Relaxed structures from a DFT study of interstitial F at the intrinsic stacking fault on (111) in Cu (Fm-3m)

They can include metastable forms and reference structures, such as a clean host or a free molecule. Learned potentials proposed many of the starting structures, and made any amorphous part.

A guest at one site (Cu132F), relaxed in r2SCAN:
133
Lattice="7.5852 -4.3793 0 0 8.7586 0 0 0 22.7193" pbc="T T T"
Cu 5.055 -2.918 2.049
Cu 1.264 -0.73 2.044
Cu 3.792 -0.728 2.048
Cu 6.32 -0.731 2.048
Cu 0 1.46 2.044
Cu 2.531 1.461 2.049
Cu 5.059 1.459 2.048
Cu 1.266 3.648 2.048
Cu 6.321 3.65 2.044
Cu 3.793 3.651 2.048
Cu 0 5.837 2.049
Cu 2.527 5.839 2.048
Cu 6.32 -3.648 4.094
Cu 2.526 -1.458 4.095
Cu 5.052 -1.456 4.105
Cu 1.266 0.731 4.094
Cu 3.798 0.732 4.105
Cu 6.32 0.724 4.105
Cu 0 2.917 4.095
Cu 2.533 2.923 4.105
Cu 5.059 2.921 4.095
Cu 1.265 5.104 4.105
Cu 3.787 5.111 4.105
Cu 0 7.297 4.094
Cu 6.316 -2.189 6.144
Cu 0 0 6.14
Cu 2.532 0.004 6.144
Cu 1.27 2.191 6.144
Cu 6.323 2.185 6.144
Cu 5.053 4.384 6.144
Cu 1.262 6.564 6.144
Cu 3.774 -2.179 6.155
Cu 5.057 0 6.177
Cu 3.811 2.2 6.155
Cu 0 4.358 6.155
Cu 2.528 4.379 6.177
Cu 5.01 -2.892 8.164
Cu 6.316 -0.751 8.234
Cu 1.267 -0.731 8.187
Cu 3.777 -0.714 8.234
Cu 0 1.463 8.187
Cu 2.575 1.487 8.164
Cu 5.078 1.466 8.234
Cu 1.27 3.628 8.234
Cu 6.318 3.648 8.187
Cu 3.808 3.665 8.234
Cu 0 5.785 8.164
Cu 2.507 5.845 8.234
Cu 6.153 -3.552 10.125
Cu 1.432 0.827 10.125
Cu 0 7.105 10.125
Cu 2.525 -1.458 10.316
Cu 5.033 -1.434 10.309
Cu 3.827 0.738 10.309
Cu 6.311 0.696 10.309
Cu 0 2.916 10.316
Cu 2.553 2.945 10.309
Cu 5.06 2.922 10.316
Cu 1.274 5.076 10.309
Cu 3.759 5.118 10.309
F 0 0 11.354
Cu 5.06 -2.921 12.393
Cu 3.827 -0.738 12.4
Cu 6.311 -0.696 12.4
Cu 5.033 1.435 12.4
Cu 2.525 1.458 12.393
Cu 3.759 3.641 12.4
Cu 1.274 3.683 12.4
Cu 0 5.843 12.393
Cu 2.553 5.814 12.4
Cu 1.432 -0.827 12.584
Cu 0 1.654 12.584
Cu 6.153 3.552 12.584
Cu 6.318 -3.648 14.522
Cu 2.575 -1.487 14.545
Cu 5.078 -1.465 14.475
Cu 1.267 0.732 14.522
Cu 3.777 0.715 14.475
Cu 6.316 0.751 14.475
Cu 2.507 2.914 14.475
Cu 5.01 2.893 14.545
Cu 0 2.974 14.545
Cu 1.27 5.13 14.475
Cu 3.808 5.094 14.475
Cu 0 7.296 14.522
Cu 5.057 0 16.532
Cu 2.528 4.379 16.532
Cu 3.811 -2.2 16.554
Cu 6.323 -2.185 16.565
Cu 0 0 16.569
Cu 2.532 -0.004 16.565
Cu 1.262 2.195 16.565
Cu 3.774 2.179 16.554
Cu 6.316 2.189 16.565
Cu 0 4.4 16.554
Cu 5.053 4.375 16.565
Cu 1.27 6.568 16.565
Cu 5.059 -2.921 18.614
Cu 1.266 -0.731 18.615
Cu 3.798 -0.732 18.604
Cu 6.32 -0.724 18.604
Cu 0 1.462 18.615
Cu 2.526 1.458 18.614
Cu 5.052 1.456 18.604
Cu 3.787 3.647 18.604
Cu 6.32 3.649 18.615
Cu 1.265 3.655 18.604
Cu 0 5.842 18.614
Cu 2.533 5.836 18.604
Cu 6.321 -3.649 20.665
Cu 2.531 -1.461 20.66
Cu 5.059 -1.459 20.661
Cu 1.264 0.73 20.665
Cu 3.792 0.728 20.661
Cu 6.32 0.731 20.661
Cu 0 2.922 20.66
Cu 2.527 2.92 20.661
Cu 5.055 2.918 20.66
Cu 1.266 5.111 20.661
Cu 3.793 5.107 20.661
Cu 0 7.299 20.665
Cu 3.793 -2.19 22.714
Cu 6.321 -2.189 22.714
Cu 0 0 22.714
Cu 2.529 0 22.714
Cu 5.057 0 22.714
Cu 1.265 2.191 22.714
Cu 3.793 2.19 22.714
Cu 6.321 2.189 22.714
Cu 0 4.379 22.714
Cu 2.528 4.379 22.714
Cu 5.056 4.379 22.714
Cu 1.265 6.568 22.714

A guest at one site (Cu132F), relaxed in r2SCAN:
133
Lattice="7.5852 -4.3793 0 0 8.7586 0 0 0 22.7193" pbc="T T T"
Cu 3.794 -2.19 0.006
Cu 6.321 -2.187 0.009
Cu 0 0.001 0.012
Cu 2.529 0 0.009
Cu 5.057 0.001 0.007
Cu 1.264 2.192 0.009
Cu 3.791 2.19 0.006
Cu 6.319 2.19 0.009
Cu 0 4.382 0.006
Cu 2.528 4.38 0.007
Cu 5.056 4.379 0.009
Cu 1.265 6.57 0.009
Cu 5.057 -2.919 2.059
Cu 1.264 -0.729 2.062
Cu 3.793 -0.73 2.059
Cu 6.322 -0.728 2.059
Cu 0 1.461 2.062
Cu 2.528 1.46 2.059
Cu 5.055 1.461 2.059
Cu 3.792 3.649 2.059
Cu 1.263 3.651 2.059
Cu 6.321 3.65 2.062
Cu 0 5.84 2.059
Cu 2.53 5.84 2.059
Cu 6.321 -3.648 4.114
Cu 2.529 -1.459 4.113
Cu 5.058 -1.459 4.11
Cu 1.264 0.731 4.114
Cu 3.791 0.73 4.11
Cu 6.321 0.732 4.11
Cu 0 2.921 4.113
Cu 2.527 2.92 4.11
Cu 5.056 2.92 4.113
Cu 1.264 5.111 4.11
Cu 3.793 5.109 4.11
Cu 0 7.299 4.114
Cu 3.792 -2.189 6.16
Cu 6.319 -2.188 6.167
Cu 0 0.001 6.165
Cu 2.53 0.002 6.167
Cu 5.057 0.001 6.159
Cu 1.266 2.191 6.167
Cu 3.793 2.191 6.16
Cu 6.321 2.189 6.167
Cu 0 4.38 6.16
Cu 2.528 4.38 6.159
Cu 5.055 4.382 6.167
Cu 1.264 6.568 6.167
Cu 5.051 -2.916 8.222
Cu 1.267 -0.731 8.212
Cu 3.802 -0.729 8.212
Cu 6.316 -0.721 8.212
Cu 0 1.464 8.212
Cu 2.534 1.464 8.222
Cu 5.052 1.453 8.212
Cu 6.318 3.649 8.212
Cu 1.269 3.658 8.212
Cu 3.783 3.65 8.212
Cu 0 5.834 8.222
Cu 2.533 5.832 8.212
Cu 2.579 -1.488 10.228
Cu 5.006 2.891 10.228
Cu 0 2.979 10.228
Cu 6.32 -3.648 10.261
Cu 5.08 -1.463 10.298
Cu 1.265 0.731 10.261
Cu 3.777 0.713 10.298
Cu 6.313 0.753 10.298
Cu 2.505 2.916 10.298
Cu 1.272 5.132 10.298
Cu 3.808 5.092 10.298
Cu 0 7.299 10.261
Cu 1.462 -0.843 12.199
Cu 0 1.689 12.199
Cu 6.123 3.536 12.199
Cu 5.062 -2.922 12.389
Cu 3.838 -0.743 12.385
Cu 6.31 -0.682 12.385
Cu 5.022 1.428 12.385
Cu 2.522 1.457 12.389
Cu 3.747 3.636 12.385
Cu 1.275 3.697 12.385
Cu 0 5.847 12.389
Cu 2.563 5.807 12.385
F 0 0.001 13.313
Cu 2.534 -1.462 14.47
Cu 5.051 -1.439 14.47
Cu 3.812 0.726 14.47
Cu 6.307 0.716 14.47
Cu 0 2.927 14.47
Cu 2.534 2.94 14.47
Cu 5.051 2.917 14.47
Cu 1.278 5.095 14.47
Cu 3.773 5.105 14.47
Cu 6.184 -3.57 14.642
Cu 1.401 0.81 14.642
Cu 0 7.142 14.642
Cu 3.808 -2.198 16.546
Cu 3.777 2.182 16.546
Cu 0 4.398 16.546
Cu 6.329 -2.159 16.587
Cu 0 0.001 16.585
Cu 2.55 -0.021 16.587
Cu 5.057 0.001 16.55
Cu 1.256 2.22 16.587
Cu 6.291 2.183 16.587
Cu 2.528 4.38 16.55
Cu 5.035 4.358 16.587
Cu 1.294 6.562 16.587
Cu 5.058 -2.92 18.621
Cu 1.267 -0.731 18.634
Cu 3.8 -0.736 18.619
Cu 6.323 -0.719 18.619
Cu 0 1.464 18.634
Cu 2.527 1.46 18.621
Cu 5.047 1.458 18.619
Cu 3.785 3.643 18.619
Cu 6.318 3.649 18.634
Cu 1.262 3.66 18.619
Cu 0 5.842 18.621
Cu 2.538 5.837 18.619
Cu 6.321 -3.649 20.679
Cu 2.532 -1.461 20.675
Cu 5.059 -1.459 20.673
Cu 1.264 0.731 20.679
Cu 3.791 0.729 20.673
Cu 6.32 0.733 20.673
Cu 0 2.925 20.675
Cu 2.526 2.92 20.673
Cu 5.053 2.918 20.675
Cu 1.265 5.112 20.673
Cu 3.794 5.108 20.673
Cu 0 7.3 20.679

A guest at one site (Cu132F), relaxed in r2SCAN:
133
Lattice="7.5852 -4.3793 0 0 8.7586 0 0 0 22.7193" pbc="T T T"
Cu 3.788 -0.728 2.024
Cu 6.317 -0.727 2.035
Cu 0 1.459 2.025
Cu 2.529 1.459 2.025
Cu 5.063 1.461 2.035
Cu 1.265 3.643 2.024
Cu 3.797 3.653 2.035
Cu 6.326 3.651 2.024
Cu -0.001 5.833 2.035
Cu 2.53 5.833 2.035
Cu 5.051 5.84 2.035
Cu 1.265 8.027 2.025
Cu 6.317 -3.644 4.072
Cu 7.578 -1.46 4.072
Cu 5.032 -1.446 4.079
Cu 1.265 0.729 4.076
Cu 3.797 0.735 4.072
Cu 6.321 0.729 4.112
Cu 2.536 2.919 4.072
Cu 5.083 2.934 4.079
Cu 1.265 5.079 4.079
Cu 3.793 5.109 4.112
Cu 0.004 7.292 4.072
Cu 2.525 7.292 4.072
Cu 6.259 -2.154 6.076
Cu 2.532 -0.002 6.118
Cu 1.265 2.192 6.118
Cu 3.855 2.225 6.076
Cu 7.583 4.377 6.118
Cu 1.265 6.496 6.076
Cu 5.034 0.023 6.168
Cu 7.576 -0.033 6.168
Cu 6.354 2.197 6.168
Cu 2.538 4.347 6.168
Cu 5.08 4.403 6.168
Cu 3.761 6.576 6.168
Cu 7.31 -2.761 8.078
Cu 2.804 1.618 8.078
Cu 1.265 7.71 8.078
Cu 3.779 -0.723 8.238
Cu 6.264 -0.679 8.25
Cu 7.57 1.383 8.25
Cu 5.13 1.483 8.25
Cu 1.265 3.633 8.238
Cu 3.851 3.7 8.25
Cu 6.335 3.657 8.238
Cu 2.544 5.763 8.25
Cu 4.984 5.863 8.25
F 1.265 0.729 8.829
Cu 6.299 -3.636 10.343
Cu 5.041 -1.451 10.329
Cu 7.562 -1.448 10.343
Cu 3.815 0.743 10.343
Cu 6.321 0.729 10.348
Cu 2.552 2.931 10.343
Cu 5.073 2.928 10.329
Cu 1.265 5.09 10.329
Cu 3.793 5.109 10.348
Cu 0.001 7.272 10.343
Cu 2.528 7.272 10.343
Cu 1.265 0.729 10.746
Cu 5.039 -2.909 12.42
Cu 3.777 -0.721 12.408
Cu 6.302 -0.721 12.42
Cu 5.075 1.471 12.42
Cu 1.265 3.63 12.408
Cu 3.812 3.659 12.42
Cu 6.338 3.658 12.408
Cu 0.001 5.817 12.42
Cu 2.528 5.817 12.42
Cu 7.528 -2.887 12.508
Cu 2.586 1.492 12.508
Cu 1.265 7.961 12.508
Cu 2.542 -1.468 14.505
Cu 5.06 -1.462 14.48
Cu 1.265 0.729 14.515
Cu 3.806 0.722 14.505
Cu 6.321 0.729 14.486
Cu 0 2.934 14.505
Cu 2.529 2.934 14.505
Cu 5.055 2.917 14.48
Cu 7.573 2.911 14.505
Cu 1.265 5.111 14.48
Cu 3.793 5.109 14.486
Cu 6.308 5.101 14.505
Cu 3.799 -2.193 16.544
Cu 6.321 -2.19 16.546
Cu 5.063 -0.005 16.544
Cu 3.793 2.189 16.546
Cu 6.315 2.186 16.544
Cu 0.001 4.386 16.544
Cu 2.528 4.386 16.544
Cu 5.052 4.374 16.544
Cu 1.265 6.568 16.546
Cu 2.532 -0.003 16.551
Cu 1.265 2.193 16.551
Cu 7.582 4.377 16.551
Cu 1.265 -0.731 18.598
Cu 3.795 -0.732 18.596
Cu 6.324 -0.73 18.597
Cu 0 1.459 18.598
Cu 2.529 1.459 18.598
Cu 5.056 1.457 18.597
Cu 7.584 1.461 18.597
Cu 3.791 3.649 18.597
Cu 6.32 3.648 18.596
Cu 1.265 3.651 18.596
Cu 2.53 5.84 18.597
Cu 5.058 5.836 18.597
Cu 2.529 -1.461 20.648
Cu 5.058 -1.461 20.647
Cu 1.265 0.729 20.645
Cu 3.793 0.729 20.648
Cu 6.321 0.729 20.648
Cu 0 2.92 20.648
Cu 2.529 2.92 20.648
Cu 5.057 2.919 20.647
Cu 1.265 5.109 20.647
Cu 3.793 5.109 20.648
Cu 6.321 5.108 20.648
Cu 0 7.298 20.648
Cu 6.319 -2.189 22.7
Cu 0.001 0 22.695
Cu 2.528 0 22.695
Cu 5.056 0.001 22.699
Cu 7.584 -0.002 22.699
Cu 1.265 2.188 22.695
Cu 3.795 2.19 22.7
Cu 6.324 2.189 22.699
Cu 2.53 4.377 22.699
Cu 5.058 4.381 22.699
Cu 1.265 6.566 22.7
Cu 3.791 6.568 22.699

A guest at one site (Cu132F), relaxed in r2SCAN:
133
Lattice="7.5852 -4.3793 0 0 8.7586 0 0 0 22.7193" pbc="T T T"
Cu 3.805 -2.195 0.019
Cu 6.323 -2.184 0.026
Cu -0.001 0.001 0.035
Cu 2.531 -0.003 0.026
Cu 5.056 0.001 0.005
Cu 1.261 2.196 0.026
Cu 3.779 2.184 0.019
Cu 6.315 2.191 0.026
Cu -0.001 4.395 0.019
Cu 2.528 4.381 0.005
Cu 5.054 4.376 0.026
Cu 1.269 6.57 0.026
Cu 5.059 -2.92 2.076
Cu 1.265 -0.729 2.079
Cu 3.795 -0.729 2.069
Cu 6.32 -0.725 2.069
Cu -0.001 1.463 2.079
Cu 2.525 1.46 2.076
Cu 5.054 1.459 2.069
Cu 3.789 3.65 2.069
Cu 1.264 3.654 2.069
Cu 6.319 3.65 2.079
Cu -0.001 5.844 2.076
Cu 2.53 5.838 2.069
Cu 6.321 -3.648 4.127
Cu 2.53 -1.459 4.122
Cu 5.058 -1.458 4.122
Cu 1.263 0.731 4.127
Cu 3.792 0.73 4.122
Cu 6.32 0.732 4.122
Cu -0.001 2.923 4.122
Cu 2.527 2.921 4.122
Cu 5.055 2.92 4.122
Cu 1.264 5.112 4.122
Cu 3.793 5.11 4.122
Cu -0.001 7.301 4.127
Cu 3.793 -2.189 6.174
Cu 6.321 -2.188 6.174
Cu -0.001 0.001 6.18
Cu 2.528 0.001 6.174
Cu 5.056 0.001 6.172
Cu 1.263 2.191 6.174
Cu 3.791 2.191 6.174
Cu 6.32 2.191 6.174
Cu -0.001 4.382 6.174
Cu 2.528 4.381 6.172
Cu 5.056 4.38 6.174
Cu 1.264 6.57 6.174
Cu 5.057 -2.918 8.225
Cu 1.265 -0.729 8.23
Cu 3.791 -0.728 8.221
Cu 6.32 -0.729 8.221
Cu -0.001 1.463 8.23
Cu 2.527 1.461 8.225
Cu 5.057 1.461 8.221
Cu 1.264 3.65 8.221
Cu 3.793 3.652 8.221
Cu 6.319 3.65 8.23
Cu -0.001 5.841 8.225
Cu 2.527 5.841 8.221
Cu 6.317 -3.646 10.283
Cu 2.538 -1.464 10.285
Cu 5.053 -1.449 10.272
Cu 1.267 0.733 10.283
Cu 3.802 0.729 10.272
Cu 6.314 0.724 10.272
Cu -0.001 2.933 10.285
Cu 2.531 2.931 10.272
Cu 5.046 2.915 10.285
Cu 1.271 5.103 10.272
Cu 3.782 5.109 10.272
Cu -0.001 7.297 10.283
Cu 4.994 -2.882 12.287
Cu 1.266 -0.73 12.333
Cu -0.001 1.464 12.333
Cu 2.59 1.497 12.287
Cu 6.318 3.65 12.333
Cu -0.001 5.769 12.287
Cu 6.309 -0.757 12.367
Cu 3.773 -0.704 12.367
Cu 5.087 1.466 12.367
Cu 1.275 3.622 12.367
Cu 3.811 3.675 12.367
Cu 2.498 5.845 12.367
Cu 6.043 -3.487 14.296
Cu 1.542 0.892 14.296
Cu -0.001 6.979 14.296
Cu 2.52 -1.453 14.445
Cu -0.001 2.911 14.445
Cu 5.065 2.926 14.445
Cu 5.001 -1.405 14.457
Cu 6.302 0.657 14.457
Cu 3.865 0.752 14.457
Cu 2.583 2.974 14.457
Cu 1.282 5.037 14.457
Cu 3.719 5.132 14.457
F -0.001 0.001 15.036
Cu 3.788 -2.186 16.532
Cu 6.309 -2.17 16.548
Cu 2.549 0.002 16.548
Cu 1.275 2.209 16.548
Cu 3.796 2.193 16.532
Cu 6.31 2.172 16.548
Cu -0.001 4.376 16.532
Cu 5.035 4.381 16.548
Cu 1.274 6.552 16.548
Cu 5.056 0.001 16.553
Cu 2.528 4.381 16.553
Cu -0.001 0.001 16.956
Cu 5.07 -2.926 18.604
Cu 3.811 -0.742 18.615
Cu 6.323 -0.706 18.615
Cu 2.514 1.453 18.604
Cu 5.035 1.452 18.615
Cu 3.774 3.638 18.615
Cu 1.261 3.674 18.615
Cu 2.549 5.831 18.615
Cu -0.001 5.856 18.604
Cu 1.324 -0.763 18.712
Cu -0.001 1.531 18.712
Cu 6.26 3.616 18.712
Cu 6.317 -3.646 20.711
Cu 2.552 -1.472 20.706
Cu 5.069 -1.463 20.671
Cu 1.267 0.733 20.711
Cu 3.782 0.722 20.671
Cu 6.318 0.745 20.671
Cu -0.001 2.949 20.706
Cu 2.515 2.917 20.671
Cu 5.032 2.907 20.706
Cu 1.266 5.124 20.671
Cu 3.802 5.102 20.671
Cu -0.001 7.297 20.711

A guest at one site (Cu132F), relaxed in r2SCAN:
133
Lattice="7.5852 -4.3793 0 0 8.7586 0 0 0 22.7193" pbc="T T T"
F 2.528 1.459 0.575
Cu 7.564 -2.919 2.086
Cu 3.802 -0.75 2.086
Cu 6.316 -0.728 2.071
Cu 5.078 1.46 2.086
Cu 1.253 3.666 2.086
Cu 3.804 3.666 2.086
Cu 6.326 3.651 2.071
Cu 0 5.838 2.092
Cu 2.528 5.833 2.071
Cu 5.057 5.838 2.092
Cu 1.255 8.009 2.086
Cu 2.528 1.459 2.494
Cu 2.528 -1.445 4.142
Cu 0.013 2.911 4.142
Cu 5.044 2.911 4.142
Cu 5.077 -1.47 4.153
Cu 1.204 0.694 4.249
Cu 3.853 0.694 4.249
Cu 6.339 0.716 4.153
Cu 7.565 2.909 4.153
Cu 2.528 2.988 4.249
Cu 1.266 5.131 4.153
Cu 3.791 5.131 4.153
Cu 6.303 5.095 4.153
Cu 3.795 -2.178 6.209
Cu 6.331 -2.199 6.209
Cu 2.528 -0.004 6.248
Cu 5.081 -0.015 6.243
Cu 1.261 2.19 6.248
Cu 3.796 2.19 6.248
Cu 6.311 2.18 6.209
Cu 0.013 4.374 6.209
Cu 2.528 4.406 6.243
Cu 5.044 4.374 6.209
Cu 7.561 4.364 6.243
Cu 1.262 6.581 6.209
Cu 7.582 -2.925 8.281
Cu 3.797 -0.731 8.281
Cu 6.333 -0.738 8.275
Cu 2.528 1.459 8.289
Cu 5.059 1.455 8.281
Cu 6.309 3.642 8.275
Cu 1.266 3.653 8.281
Cu 3.79 3.653 8.281
Cu 0 5.838 8.261
Cu 5.057 5.838 8.261
Cu 2.528 5.852 8.275
Cu 1.259 8.027 8.281
Cu 2.528 -1.459 10.334
Cu 5.059 -1.463 10.328
Cu 1.263 0.728 10.336
Cu 3.794 0.728 10.336
Cu 6.324 0.728 10.328
Cu 0.002 2.918 10.334
Cu 2.528 2.92 10.336
Cu 5.055 2.918 10.334
Cu 7.583 2.917 10.328
Cu 1.264 5.111 10.328
Cu 3.793 5.111 10.328
Cu 6.318 5.107 10.328
Cu 7.583 -2.92 12.392
Cu 3.793 -0.732 12.392
Cu 6.32 -0.73 12.391
Cu 2.528 1.459 12.391
Cu 5.058 1.459 12.392
Cu 1.263 3.65 12.392
Cu 3.794 3.65 12.392
Cu 6.322 3.649 12.391
Cu 0 5.838 12.392
Cu 2.528 5.837 12.391
Cu 5.057 5.838 12.392
Cu 1.264 8.026 12.392
Cu 6.322 -3.648 14.447
Cu 5.055 -1.461 14.447
Cu 7.583 -1.46 14.448
Cu 1.265 0.729 14.442
Cu 3.792 0.729 14.442
Cu 6.32 0.731 14.447
Cu 2.528 2.918 14.442
Cu 5.059 2.92 14.448
Cu 1.263 5.107 14.447
Cu 3.794 5.107 14.447
Cu 0.002 7.297 14.447
Cu 2.528 7.296 14.448
Cu 6.316 -2.189 16.5
Cu 0.004 0.002 16.49
Cu 2.528 -0.001 16.491
Cu 5.052 0.002 16.49
Cu 7.581 0.003 16.5
Cu 1.264 2.189 16.491
Cu 3.793 2.189 16.491
Cu 6.326 2.191 16.5
Cu 2.528 4.373 16.49
Cu 5.061 4.382 16.5
Cu 1.263 6.562 16.5
Cu 3.794 6.562 16.5
Cu 7.581 -2.914 18.537
Cu 3.789 -0.737 18.537
Cu 6.295 -0.716 18.545
Cu 2.528 1.459 18.542
Cu 5.061 1.465 18.537
Cu 1.257 3.649 18.537
Cu 3.8 3.649 18.537
Cu 6.347 3.663 18.545
Cu 2.528 5.809 18.545
Cu 1.268 8.021 18.537
Cu 0 5.838 18.576
Cu 5.057 5.838 18.576
Cu 7.523 -1.425 20.542
Cu 5.119 2.955 20.542
Cu 2.528 7.226 20.542
Cu 6.344 -3.626 20.632
Cu 5.025 -1.453 20.632
Cu 1.261 0.727 20.584
Cu 3.796 0.727 20.584
Cu 6.298 0.753 20.632
Cu 2.528 2.922 20.584
Cu 1.255 5.077 20.632
Cu 3.802 5.077 20.632
Cu 0.032 7.305 20.632
Cu 2.528 -0.319 22.545
Cu 0.989 2.348 22.545
Cu 4.068 2.348 22.545
Cu 6.249 -2.169 22.715
Cu 0.01 0.005 22.703
Cu 5.047 0.005 22.703
Cu 7.53 0.051 22.715
Cu 6.393 2.211 22.715
Cu 2.528 4.367 22.703
Cu 5.112 4.43 22.715
Cu 1.247 6.494 22.715
Cu 3.81 6.494 22.715

A guest at one site (Cu132F), relaxed in r2SCAN:
133
Lattice="7.5852 -4.3793 0 0 8.7586 0 0 0 22.7193" pbc="T T T"
F 1.264 0.729 1.029
Cu 3.795 -0.732 2.073
Cu 6.305 -0.704 2.07
Cu 7.57 1.431 2.07
Cu 5.089 1.459 2.07
Cu 6.319 3.647 2.073
Cu 1.264 3.651 2.073
Cu 3.809 3.675 2.07
Cu 2.544 5.81 2.07
Cu 5.025 5.839 2.07
Cu 7.416 -2.823 2.246
Cu 2.698 1.557 2.246
Cu 1.264 7.831 2.246
Cu 5.074 -1.471 4.149
Cu 5.04 2.909 4.149
Cu 1.264 5.128 4.149
Cu 2.561 -1.47 4.193
Cu 1.264 0.729 4.185
Cu 3.816 0.705 4.193
Cu 6.321 0.729 4.157
Cu 7.553 2.91 4.193
Cu 0.009 2.95 4.193
Cu 2.52 2.95 4.193
Cu 3.793 5.108 4.157
Cu 6.298 5.085 4.193
Cu 3.803 -2.194 6.223
Cu 6.323 -2.192 6.226
Cu 2.531 -0.003 6.236
Cu 5.065 -0.009 6.223
Cu 1.264 2.192 6.236
Cu 3.791 2.188 6.226
Cu 6.311 2.186 6.223
Cu 0.003 4.389 6.223
Cu 2.526 4.389 6.223
Cu 5.049 4.37 6.223
Cu 7.583 4.377 6.236
Cu 1.264 6.569 6.226
Cu 1.264 -0.731 8.281
Cu 3.796 -0.733 8.277
Cu 6.324 -0.731 8.276
Cu 0.001 1.458 8.281
Cu 2.528 1.458 8.281
Cu 5.056 1.456 8.276
Cu 7.584 1.461 8.276
Cu 3.79 3.648 8.276
Cu 6.318 3.646 8.277
Cu 1.264 3.652 8.277
Cu 2.53 5.84 8.276
Cu 5.058 5.836 8.276
Cu 5.058 -1.462 10.331
Cu 1.264 0.729 10.335
Cu 3.794 0.728 10.332
Cu 6.321 0.729 10.332
Cu 0 2.92 10.332
Cu 2.529 2.92 10.332
Cu 5.056 2.918 10.331
Cu 7.584 2.918 10.332
Cu 1.264 5.11 10.331
Cu 3.793 5.108 10.332
Cu 6.32 5.107 10.332
Cu 2.53 7.297 10.332
Cu 5.056 -2.92 12.394
Cu 3.793 -0.731 12.393
Cu 6.32 -0.731 12.394
Cu -0.001 1.459 12.392
Cu 2.53 1.459 12.392
Cu 5.058 1.459 12.394
Cu 1.264 3.648 12.393
Cu 3.794 3.649 12.394
Cu 6.321 3.648 12.393
Cu 0 5.837 12.394
Cu 2.528 5.837 12.394
Cu 1.264 8.026 12.392
Cu 6.32 -3.65 14.447
Cu 5.055 -1.46 14.449
Cu 7.584 -1.461 14.447
Cu 1.264 0.729 14.444
Cu 3.794 0.73 14.447
Cu 6.321 0.729 14.449
Cu 2.53 2.919 14.447
Cu 5.059 2.919 14.449
Cu 1.264 5.106 14.449
Cu 3.793 5.108 14.449
Cu 0.001 7.296 14.447
Cu 2.528 7.296 14.447
Cu 6.318 -2.189 16.498
Cu 0.001 -0.001 16.494
Cu 2.528 -0.001 16.494
Cu 5.056 0.001 16.5
Cu 7.584 -0.004 16.5
Cu 1.264 2.188 16.494
Cu 3.796 2.19 16.498
Cu 6.324 2.188 16.5
Cu 2.53 4.376 16.5
Cu 5.058 4.38 16.5
Cu 1.264 6.564 16.498
Cu 3.79 6.568 16.5
Cu 7.583 -2.919 18.539
Cu 3.791 -0.73 18.55
Cu 2.531 1.46 18.539
Cu 1.264 3.646 18.55
Cu 6.323 3.649 18.55
Cu 1.264 8.024 18.539
Cu 5.049 -2.913 18.552
Cu 6.31 -0.728 18.552
Cu 5.065 1.467 18.552
Cu 3.804 3.651 18.552
Cu 0.003 5.827 18.552
Cu 2.526 5.827 18.552
Cu 6.298 -3.627 20.583
Cu 5.04 -1.451 20.627
Cu 7.553 -1.452 20.583
Cu 1.264 0.729 20.591
Cu 6.321 0.729 20.619
Cu 3.816 0.752 20.583
Cu 2.561 2.927 20.583
Cu 5.074 2.928 20.627
Cu 1.264 5.088 20.627
Cu 3.793 5.108 20.619
Cu 0.009 7.265 20.583
Cu 2.52 7.265 20.583
Cu 2.698 -0.099 22.53
Cu 1.264 2.384 22.53
Cu 7.416 4.28 22.53
Cu 6.319 -2.189 22.703
Cu 5.089 -0.002 22.706
Cu 7.57 0.026 22.706
Cu 3.795 2.19 22.703
Cu 6.305 2.161 22.706
Cu 2.544 4.406 22.706
Cu 5.025 4.378 22.706
Cu 3.809 6.541 22.706
Cu 1.264 6.565 22.703
